Relaxed structures: Fddd SrN6(001) on Pm-3m TlCl(110)

3 cells of SrN6(001) on 5 of TlCl(110), with [110] along [1-11]; the film is strained by +0.6% and −4.4% in the plane and +2.4% along its normal. The learned potential PET-MAD placed the film on the substrate, for up to three pairs of terminations. DFT then relaxed up to 6 Å on each side of the interface, with the rest of the substrate held and the rest of the film rigid, and the same atoms of each slab alone.

The interface (35 Cl, 126 N, 21 Sr and 35 Tl atoms), relaxed in r2SCAN+rVV10:
217
Lattice="3.7962 5.3686 0 -11.3886 10.7372 0 0 0 53.76" pbc="T T F"
Tl -3.807 5.367 7.11
Tl -0.011 5.367 7.11
Tl 3.785 5.367 7.11
Tl -7.603 10.735 7.11
Tl -3.807 10.735 7.11
Cl -1.908 2.689 7.178
Cl 1.888 2.689 7.178
Cl -5.704 8.058 7.178
Cl -1.908 8.058 7.178
Cl -5.704 13.427 7.178
Cl -1.9 5.369 9.738
Cl 1.896 5.369 9.738
Cl -9.493 10.738 9.738
Cl -5.697 10.738 9.738
Cl -1.9 10.738 9.738
Tl 0.003 2.684 9.793
Tl -7.589 8.053 9.793
Tl -3.793 8.053 9.793
Tl 0.003 8.053 9.793
Tl -7.589 13.421 9.793
Tl 0 0 12.544
Cl -1.898 2.684 12.544
Cl 1.898 2.684 12.544
Tl -3.796 5.369 12.544
Tl 0 5.369 12.544
Cl -5.694 8.053 12.544
Cl -1.898 8.053 12.544
Tl -7.592 10.737 12.544
Tl -3.796 10.737 12.544
Cl -5.694 13.422 12.544
Tl 0 2.684 15.228
Cl -5.694 5.369 15.228
Cl -1.898 5.369 15.228
Cl 1.898 5.369 15.228
Tl -7.592 8.053 15.228
Tl -3.796 8.053 15.228
Tl 0 8.053 15.228
Cl -9.491 10.737 15.228
Cl -5.694 10.737 15.228
Tl -7.592 13.422 15.228
Tl 0 0 17.913
Cl -1.898 2.684 17.913
Cl 1.898 2.684 17.913
Tl -3.796 5.369 17.913
Tl 0 5.369 17.913
Cl -5.694 8.053 17.913
Cl -1.898 8.053 17.913
Tl -7.592 10.737 17.913
Tl -3.796 10.737 17.913
Cl -5.694 13.422 17.913
Tl -7.596 13.41 20.427
Cl -5.657 5.345 20.537
Cl 1.945 5.366 20.466
Cl -5.737 10.764 20.479
Cl -1.928 5.336 20.562
Tl 0.024 8.178 20.562
Tl -3.787 7.843 20.722
Cl -9.486 10.722 20.658
Tl -7.528 8.14 20.755
Tl -0.018 2.587 20.933
Tl 0.105 5.581 23.015
Tl -3.901 10.604 22.964
Cl -5.743 8.011 23.342
Tl -7.523 10.955 23.292
Tl -7.715 15.707 23.277
Cl -1.847 2.645 23.457
Tl -3.839 5.237 23.584
Cl -1.919 7.933 23.731
Cl -5.676 13.421 23.814
Cl -9.547 13.291 23.853
N -0.026 4.841 25.657
N -3.914 11.175 25.658
N -1.156 5.155 25.761
N -8.397 10.445 25.816
N -1.706 10.395 25.839
N -9.551 10.662 25.797
N -2.803 10.798 25.759
N -10.706 10.877 25.792
N -2.273 5.497 25.858
Sr 0.573 2.59 26.743
Sr -8.367 7.998 26.789
Sr -1.992 7.956 26.876
N 2.299 4.126 28.034
N 2.44 5.29 28.037
N 2.584 6.451 28.058
N -6.581 9.491 28.101
N -6.432 10.652 28.072
N -6.29 11.814 28.059
N -3.899 5.278 28.242
N -3.741 6.437 28.244
N -4.056 4.119 28.253
N -0.842 4.091 28.531
N -0.697 5.25 28.519
N -0.548 6.413 28.475
N -9.738 9.506 28.546
N -3.447 9.515 28.451
N -3.294 10.676 28.515
N -9.454 11.829 28.542
N -3.146 11.835 28.548
N -9.596 10.668 28.562
Sr -2.611 2.576 29.807
Sr -5.167 7.986 29.813
Sr -7.692 13.345 29.791
N -2.751 5.037 31.179
N -3.887 5.288 31.227
N 2.44 5.288 31.227
N -5.022 5.54 31.206
N 1.305 5.541 31.206
N -5.282 10.406 31.179
N -6.418 10.657 31.227
N -7.553 10.909 31.206
N -7.813 15.774 31.179
N 0.542 2.603 31.343
N -8.316 7.971 31.343
N -1.989 7.971 31.343
N -0.593 2.855 31.358
N -7.182 7.718 31.37
N -0.855 7.718 31.37
N -3.123 8.223 31.358
N -9.713 13.087 31.37
N -5.654 13.592 31.358
Sr -0.728 5.284 32.773
Sr -9.586 10.653 32.773
Sr -3.259 10.653 32.773
N 0.118 1.506 34.239
N -2.623 2.601 34.238
N 0.956 3.7 34.248
N -2.413 6.875 34.239
N -5.154 7.97 34.238
N -7.902 9.069 34.248
N -1.575 9.069 34.248
N -4.943 12.243 34.239
N -7.685 13.339 34.238
N 0.537 2.603 34.269
N -2.204 3.701 34.258
N -5.578 6.872 34.263
N 0.749 6.872 34.263
N -8.321 7.972 34.269
N -1.994 7.972 34.269
N -4.735 9.07 34.258
N -8.109 12.241 34.263
N -7.266 14.438 34.258
Sr -3.889 5.287 35.727
Sr 2.438 5.287 35.727
Sr -6.42 10.656 35.727
N -1.486 2.353 37.123
N -4.017 7.721 37.123
N -6.288 8.225 37.15
N 0.039 8.225 37.15
N -6.548 13.09 37.123
N -8.819 13.593 37.15
N -2.622 2.604 37.17
N -5.153 7.973 37.17
N -7.683 13.341 37.17
N 0.41 5.034 37.314
N -0.724 5.287 37.287
N -1.858 5.539 37.302
N -8.447 10.403 37.314
N -2.121 10.403 37.314
N -9.581 10.656 37.287
N -3.255 10.655 37.287
N -10.716 10.908 37.302
N -4.389 10.908 37.302
Sr 0.537 2.6 38.716
Sr -8.32 7.969 38.716
Sr -1.993 7.969 38.716
N -0.939 1.017 40.201
N -4.313 4.188 40.206
N -1.147 4.19 40.182
N 2.014 4.188 40.206
N -3.889 5.285 40.181
N -0.728 5.288 40.213
N 2.438 5.286 40.181
N -6.636 6.384 40.191
N -3.47 6.386 40.201
N -0.309 6.384 40.191
N -10.005 9.559 40.182
N -6.844 9.557 40.206
N -3.678 9.559 40.182
N -9.586 10.656 40.213
N -6.42 10.654 40.181
N -3.259 10.656 40.213
N -9.167 11.753 40.191
N -6 11.754 40.201
Sr -2.624 2.603 41.659
Sr -5.155 7.972 41.659
Sr -7.686 13.341 41.659
N -2.807 4.851 43.144
N -5.338 10.219 43.144
N -7.869 15.588 43.144
N 0.539 2.61 43.216
N -0.565 2.992 43.23
N -3.888 5.29 43.177
N 2.439 5.29 43.177
N -4.968 5.734 43.172
N 1.359 5.734 43.172
N -7.214 7.599 43.232
N -0.887 7.599 43.232
N -8.318 7.979 43.216
N -1.991 7.979 43.216
N -3.095 8.361 43.23
N -6.419 10.659 43.177
N -7.498 11.103 43.172
N -9.744 12.967 43.232
N -5.626 13.729 43.23
Sr -0.736 5.295 44.622
Sr -9.594 10.663 44.622
Sr -3.267 10.663 44.622
N 0.715 1.457 46.243
N -1.816 6.826 46.243
N -4.347 12.195 46.243
N 0.481 2.602 46.269
N 0.248 3.746 46.302
N -8.377 7.971 46.269
N -2.05 7.971 46.269
N -8.61 9.115 46.302
N -2.283 9.115 46.302

The strained slab of Fddd SrN6(001) alone (126 N and 21 Sr atoms), relaxed in r2SCAN+rVV10:
147
Lattice="3.7962 5.3686 0 -11.3886 10.7372 0 0 0 34.56" pbc="T T F"
N -3.66 11.71 6.741
N -0.207 4.244 6.757
N -0.891 5.192 6.787
N -1.576 6.139 6.801
N -8.795 9.742 6.797
N -2.302 9.808 6.831
N -9.517 10.662 6.794
N -2.983 10.758 6.794
N -10.239 11.582 6.774
Sr 0.554 2.588 8.395
Sr -8.273 7.956 8.396
Sr -1.964 7.956 8.406
N -1.1 1.048 9.73
N -4.087 4.122 9.744
N 2.236 4.123 9.708
N -3.865 5.27 9.724
N 2.467 5.27 9.706
N -3.643 6.418 9.734
N -6.628 9.495 9.742
N -6.397 10.641 9.706
N -6.168 11.788 9.697
N -0.964 4.133 9.989
N -0.694 5.272 9.982
N -6.764 6.408 9.998
N -0.422 6.411 9.965
N -9.831 9.502 9.964
N -3.51 9.5 9.959
N -9.558 10.64 9.974
N -3.237 10.639 9.983
N -9.285 11.778 9.973
Sr -2.595 2.587 11.339
Sr -5.125 7.955 11.34
Sr -7.656 13.324 11.331
N -2.721 5.022 12.726
N -5.252 10.39 12.726
N -7.783 15.759 12.726
N -3.857 5.273 12.773
N 2.47 5.273 12.773
N -4.992 5.525 12.753
N 1.335 5.525 12.753
N -6.388 10.642 12.773
N -7.523 10.894 12.753
N 0.572 2.587 12.89
N -0.562 2.839 12.905
N -7.152 7.703 12.917
N -0.825 7.703 12.917
N -8.286 7.956 12.89
N -1.959 7.956 12.89
N -3.093 8.208 12.905
N -9.683 13.072 12.917
N -5.624 13.577 12.905
Sr -0.698 5.269 14.319
Sr -9.555 10.638 14.319
Sr -3.228 10.638 14.319
N 0.149 1.491 15.785
N -2.593 2.586 15.784
N 0.567 2.588 15.816
N -2.174 3.686 15.805
N 0.987 3.685 15.794
N -5.548 6.857 15.809
N -2.382 6.859 15.785
N 0.779 6.857 15.809
N -8.29 7.957 15.816
N -5.124 7.955 15.784
N -1.963 7.957 15.816
N -7.871 9.053 15.794
N -4.705 9.055 15.805
N -1.544 9.053 15.794
N -8.079 12.226 15.809
N -4.913 12.228 15.785
N -7.655 13.323 15.784
N -7.235 14.423 15.805
Sr -3.859 5.272 17.273
Sr 2.468 5.272 17.273
Sr -6.39 10.64 17.273
N -1.456 2.337 18.669
N -2.591 2.589 18.717
N -3.986 7.706 18.669
N -5.122 7.957 18.717
N -6.257 8.21 18.697
N 0.07 8.21 18.697
N -6.517 13.075 18.669
N -7.653 13.326 18.717
N -8.788 13.578 18.697
N -0.693 5.272 18.833
N -1.828 5.524 18.848
N -9.551 10.64 18.833
N -3.224 10.64 18.833
N -10.685 10.892 18.848
N -4.358 10.892 18.848
N 0.441 5.019 18.86
N -8.417 10.387 18.86
N -2.09 10.387 18.86
Sr 0.568 2.585 20.263
Sr -8.29 7.953 20.263
Sr -1.963 7.953 20.263
N -0.908 1.002 21.748
N -1.117 4.175 21.729
N -3.858 5.27 21.728
N 2.469 5.27 21.728
N -6.606 6.369 21.738
N -3.439 6.37 21.748
N -0.279 6.369 21.738
N -9.974 9.544 21.729
N -3.647 9.544 21.729
N -6.389 10.639 21.728
N -9.136 11.738 21.738
N -5.97 11.739 21.748
N -4.282 4.173 21.753
N 2.045 4.173 21.753
N -0.698 5.272 21.759
N -6.813 9.541 21.753
N -9.556 10.641 21.759
N -3.229 10.641 21.759
Sr -2.594 2.588 23.206
Sr -5.124 7.957 23.206
Sr -7.655 13.325 23.206
N -2.777 4.835 24.691
N -3.858 5.275 24.724
N 2.469 5.275 24.724
N -4.937 5.719 24.718
N 1.39 5.719 24.718
N -5.308 10.204 24.691
N -6.389 10.643 24.724
N -7.468 11.087 24.718
N -7.839 15.573 24.691
N 0.57 2.595 24.763
N -0.534 2.977 24.777
N -7.183 7.584 24.779
N -0.856 7.584 24.779
N -8.288 7.963 24.763
N -1.961 7.963 24.763
N -3.065 8.346 24.777
N -9.714 12.952 24.779
N -5.596 13.714 24.777
Sr -0.706 5.279 26.169
Sr -9.564 10.648 26.169
Sr -3.237 10.648 26.169
N 0.746 1.442 27.789
N 0.511 2.587 27.816
N 0.278 3.731 27.849
N -1.785 6.811 27.789
N -8.346 7.955 27.816
N -2.019 7.955 27.816
N -8.58 9.1 27.849
N -2.253 9.1 27.849
N -4.316 12.179 27.789

The interface (35 Cl, 126 N, 21 Sr and 35 Tl atoms), relaxed in r2SCAN+rVV10:
217
Lattice="3.7962 5.3686 0 -11.3886 10.7372 0 0 0 53.76" pbc="T T F"
Tl -3.807 5.367 7.039
Tl -0.011 5.367 7.039
Tl 3.785 5.367 7.039
Tl -7.603 10.735 7.039
Tl -3.807 10.735 7.039
Cl -1.908 2.689 7.107
Cl 1.888 2.689 7.107
Cl -5.704 8.058 7.107
Cl -1.908 8.058 7.107
Cl -5.704 13.427 7.107
Tl 0.003 2.684 9.722
Cl -1.9 5.369 9.667
Cl 1.896 5.369 9.667
Tl -7.589 8.053 9.722
Tl -3.793 8.053 9.722
Tl 0.003 8.053 9.722
Cl -9.493 10.738 9.667
Cl -5.697 10.738 9.667
Cl -1.9 10.738 9.667
Tl -7.589 13.421 9.722
Tl 0 0 12.473
Cl -1.898 2.684 12.473
Cl 1.898 2.684 12.473
Tl -3.796 5.369 12.473
Tl 0 5.369 12.473
Cl -5.694 8.053 12.473
Cl -1.898 8.053 12.473
Tl -7.592 10.737 12.473
Tl -3.796 10.737 12.473
Cl -5.694 13.422 12.473
Tl 0 2.684 15.158
Cl -5.694 5.369 15.158
Cl -1.898 5.369 15.158
Cl 1.898 5.369 15.158
Tl -7.592 8.053 15.158
Tl -3.796 8.053 15.158
Tl 0 8.053 15.158
Cl -9.491 10.737 15.158
Cl -5.694 10.737 15.158
Tl -7.592 13.422 15.158
Tl 0 0 17.842
Cl -1.898 2.684 17.842
Cl 1.898 2.684 17.842
Tl -3.796 5.369 17.842
Tl 0 5.369 17.842
Cl -5.694 8.053 17.842
Cl -1.898 8.053 17.842
Tl -7.592 10.737 17.842
Tl -3.796 10.737 17.842
Cl -5.694 13.422 17.842
Tl 0.125 2.639 20.506
Cl -1.899 5.298 20.526
Cl -5.692 5.386 20.498
Cl 1.924 5.473 20.532
Tl -7.722 8.041 20.494
Tl -0.025 8.032 20.474
Tl -3.763 8.059 20.522
Cl -9.456 10.789 20.495
Cl -5.669 10.621 20.658
Tl -7.578 13.604 20.757
Tl 0.012 5.42 23.128
Cl -1.963 8.104 23.131
Cl 1.855 2.847 23.169
Tl -3.727 5.21 23.156
Tl -7.577 10.852 23.174
Cl -5.609 13.555 23.187
Tl -3.686 10.82 23.339
Tl 0.088 0.29 23.53
Cl -2.008 2.888 24.14
Cl -5.622 8.819 24.647
N -9.533 10.944 25.737
N 0.122 4.876 25.89
N 1.289 4.958 25.941
N 2.457 5.063 25.944
N -2.592 10.266 25.936
N -8.604 11.652 25.913
N -5.222 4.994 25.987
N -4.054 5.107 25.993
N -7.664 12.331 26.046
Sr -1.979 3.892 27.027
Sr -7.068 14.618 27.229
Sr -4.524 9.204 27.252
N 0.166 7.691 28.437
N -0.495 2.347 28.639
N -0.139 6.563 28.561
N -6.166 7.641 28.58
N -0.457 5.447 28.708
N -6.47 6.513 28.682
N -2.997 7.645 28.698
N -6.103 10.748 28.7
N -8.983 11.935 28.744
N -5.814 11.884 28.722
N -5.521 13.016 28.727
N -0.744 1.207 28.783
N -3.257 6.502 28.809
N -9.247 10.795 28.759
N -2.989 10.764 28.812
N -8.717 13.075 28.755
N -3.502 5.367 28.898
N 2.814 5.44 28.912
Sr 1.116 3.874 30.182
Sr -7.715 9.207 30.193
Sr -1.371 9.17 30.177
N -5.315 6.276 31.574
N 1.012 6.276 31.574
N -6.451 6.527 31.622
N -0.124 6.527 31.622
N -1.259 6.78 31.602
N -7.846 11.645 31.574
N -8.982 11.896 31.622
N -10.117 12.148 31.602
N -3.79 12.148 31.602
N -2.022 3.842 31.738
N -4.553 9.21 31.738
N -7.084 14.579 31.738
N -0.888 3.589 31.765
N -3.156 4.094 31.753
N -3.419 8.957 31.765
N -5.687 9.462 31.753
N -5.95 14.326 31.765
N -8.218 14.831 31.753
Sr -0.761 1.155 33.168
Sr -3.292 6.523 33.168
Sr -5.822 11.892 33.168
N -2.445 2.745 34.634
N 1.14 3.84 34.633
N -1.607 4.939 34.643
N -4.976 8.114 34.634
N -7.718 9.209 34.633
N -1.391 9.209 34.633
N -10.465 10.308 34.643
N -4.138 10.308 34.643
N -7.507 13.482 34.634
N 0.716 2.743 34.658
N -2.027 3.843 34.664
N -4.768 4.94 34.653
N 1.559 4.94 34.653
N -8.142 8.111 34.658
N -1.815 8.111 34.658
N -4.557 9.211 34.664
N -7.299 10.309 34.653
N -7.088 14.58 34.664
Sr -6.453 6.526 36.122
Sr -0.126 6.526 36.122
Sr -8.984 11.895 36.122
N 2.277 3.592 37.518
N 0.006 4.095 37.545
N -6.581 8.96 37.518
N -0.254 8.961 37.518
N -8.851 9.464 37.545
N -2.525 9.464 37.545
N 1.141 3.843 37.565
N -7.716 9.212 37.565
N -1.389 9.212 37.565
N 0.377 0.904 37.709
N -0.757 1.157 37.682
N -2.154 6.273 37.709
N -3.287 6.526 37.682
N -4.422 6.778 37.697
N 1.905 6.778 37.697
N -4.684 11.642 37.709
N -5.818 11.895 37.682
N -6.953 12.147 37.697
Sr -2.026 3.839 39.111
Sr -4.557 9.208 39.111
Sr -7.088 14.576 39.111
N -0.761 1.158 40.608
N -0.342 2.255 40.586
N -3.711 5.429 40.577
N -0.55 5.427 40.601
N 2.616 5.429 40.577
N -6.452 6.525 40.576
N -3.292 6.527 40.608
N -0.125 6.525 40.576
N -6.033 7.625 40.596
N -2.873 7.623 40.586
N 0.294 7.625 40.596
N -9.407 10.796 40.601
N -6.242 10.798 40.577
N -3.08 10.796 40.601
N -8.983 11.893 40.576
N -5.823 11.895 40.608
N -8.564 12.993 40.596
N -5.404 12.992 40.586
Sr 1.14 3.843 42.062
Sr -7.718 9.212 42.062
Sr -1.39 9.212 42.062
N -5.347 6.145 43.504
N 0.98 6.145 43.504
N -6.45 6.53 43.535
N -0.123 6.53 43.535
N -1.225 6.918 43.527
N -7.878 11.513 43.504
N -8.981 11.899 43.535
N -10.083 12.286 43.527
N -3.756 12.286 43.527
N -0.933 3.433 43.626
N -2.025 3.848 43.606
N -3.117 4.263 43.632
N -3.463 8.802 43.626
N -4.556 9.216 43.606
N -5.648 9.632 43.632
N -5.994 14.17 43.626
N -7.087 14.585 43.606
N -8.179 15.001 43.632
Sr -0.764 1.168 45.064
Sr -3.295 6.537 45.064
Sr -5.826 11.905 45.064
N 0.467 2.891 46.47
N 1.127 3.858 46.466
N -4.54 4.826 46.481
N 1.787 4.826 46.481
N -8.391 8.26 46.47
N -2.064 8.26 46.47
N -7.731 9.227 46.466
N -1.404 9.227 46.466
N -7.071 10.194 46.481

The strained slab of Fddd SrN6(001) alone (126 N and 21 Sr atoms), relaxed in r2SCAN+rVV10:
147
Lattice="3.7962 5.3686 0 -11.3886 10.7372 0 0 0 34.56" pbc="T T F"
N -0.03 3.863 6.947
N -4.025 4.051 6.937
N 2.302 4.053 6.938
N -8.888 9.232 6.947
N -2.56 9.23 6.947
N -6.555 9.417 6.936
N 1.136 3.958 6.951
N -7.721 9.325 6.951
N -1.394 9.325 6.951
Sr -2.029 3.982 8.405
Sr -4.56 9.35 8.405
Sr -7.09 14.719 8.406
N -0.425 5.536 9.817
N -6.461 6.67 9.805
N -0.134 6.67 9.804
N -6.17 7.803 9.816
N 0.156 7.804 9.816
N -9.283 10.905 9.818
N -2.956 10.904 9.818
N -8.992 12.039 9.805
N -8.701 13.172 9.816
N -0.766 1.303 9.999
N -0.509 2.445 9.999
N -3.555 5.53 9.975
N 2.772 5.53 9.975
N -3.297 6.671 9.999
N -3.041 7.814 9.999
N -6.086 10.898 9.974
N -5.828 12.04 9.998
N -5.571 13.182 9.998
Sr 1.138 3.99 11.358
Sr -7.719 9.358 11.357
Sr -1.392 9.358 11.357
N -5.313 6.425 12.757
N 1.014 6.425 12.757
N -6.449 6.677 12.805
N -0.122 6.677 12.805
N -1.257 6.929 12.785
N -7.844 11.794 12.757
N -8.98 12.045 12.805
N -10.115 12.297 12.785
N -3.788 12.297 12.785
N -0.886 3.738 12.948
N -2.02 3.991 12.921
N -3.155 4.243 12.936
N -3.417 9.107 12.948
N -4.551 9.36 12.921
N -5.685 9.612 12.936
N -5.948 14.475 12.948
N -7.082 14.728 12.921
N -8.216 14.98 12.936
Sr -0.759 1.304 14.351
Sr -3.29 6.673 14.351
Sr -5.821 12.041 14.351
N -2.444 2.894 15.817
N 0.718 2.892 15.841
N -2.025 3.992 15.847
N 1.142 3.99 15.816
N -4.766 5.09 15.836
N -1.606 5.088 15.826
N 1.561 5.09 15.836
N -8.14 8.261 15.841
N -4.974 8.263 15.817
N -1.813 8.261 15.841
N -7.716 9.358 15.816
N -4.556 9.36 15.847
N -1.389 9.358 15.816
N -10.463 10.457 15.826
N -7.297 10.458 15.836
N -4.136 10.457 15.826
N -7.505 13.632 15.817
N -7.086 14.729 15.847
Sr -6.451 6.675 17.305
Sr -0.124 6.675 17.305
Sr -8.982 12.044 17.305
N 2.279 3.741 18.701
N 1.143 3.992 18.748
N 0.008 4.245 18.728
N -6.579 9.11 18.701
N -0.252 9.11 18.701
N -7.715 9.361 18.748
N -1.387 9.361 18.748
N -8.85 9.613 18.728
N -2.523 9.613 18.728
N 0.379 1.054 18.892
N -0.755 1.307 18.865
N -2.152 6.422 18.892
N -3.286 6.675 18.865
N -4.42 6.927 18.88
N 1.907 6.927 18.88
N -4.683 11.791 18.892
N -5.816 12.044 18.865
N -6.951 12.296 18.88
Sr -2.024 3.988 20.294
Sr -4.555 9.357 20.294
Sr -7.086 14.726 20.294
N -0.759 1.307 21.791
N -0.34 2.404 21.769
N -3.709 5.579 21.761
N -0.548 5.576 21.784
N 2.618 5.579 21.761
N -6.451 6.674 21.759
N -3.29 6.676 21.791
N -0.124 6.674 21.759
N -6.032 7.774 21.779
N -2.871 7.773 21.769
N 0.295 7.774 21.779
N -9.405 10.945 21.784
N -6.24 10.947 21.761
N -3.079 10.945 21.784
N -8.981 12.042 21.759
N -5.821 12.045 21.791
N -8.562 13.142 21.779
N -5.402 13.141 21.769
Sr 1.142 3.992 23.245
Sr -7.716 9.361 23.245
Sr -1.389 9.361 23.245
N -5.345 6.294 24.687
N 0.982 6.294 24.687
N -6.448 6.679 24.718
N -0.121 6.679 24.718
N -1.223 7.067 24.71
N -7.876 11.663 24.687
N -8.979 12.048 24.718
N -10.081 12.435 24.71
N -3.754 12.435 24.71
N -0.931 3.582 24.809
N -2.023 3.997 24.79
N -3.115 4.413 24.815
N -3.462 8.951 24.809
N -4.554 9.366 24.79
N -5.646 9.781 24.815
N -5.992 14.319 24.809
N -7.085 14.734 24.79
N -8.177 15.15 24.815
Sr -0.762 1.317 26.247
Sr -3.293 6.686 26.247
Sr -5.824 12.055 26.247
N 1.129 4.007 27.649
N -7.729 9.376 27.649
N -1.402 9.376 27.649
N 0.469 3.04 27.653
N -4.539 4.975 27.664
N 1.788 4.975 27.664
N -8.389 8.409 27.653
N -2.062 8.409 27.653
N -7.069 10.344 27.664
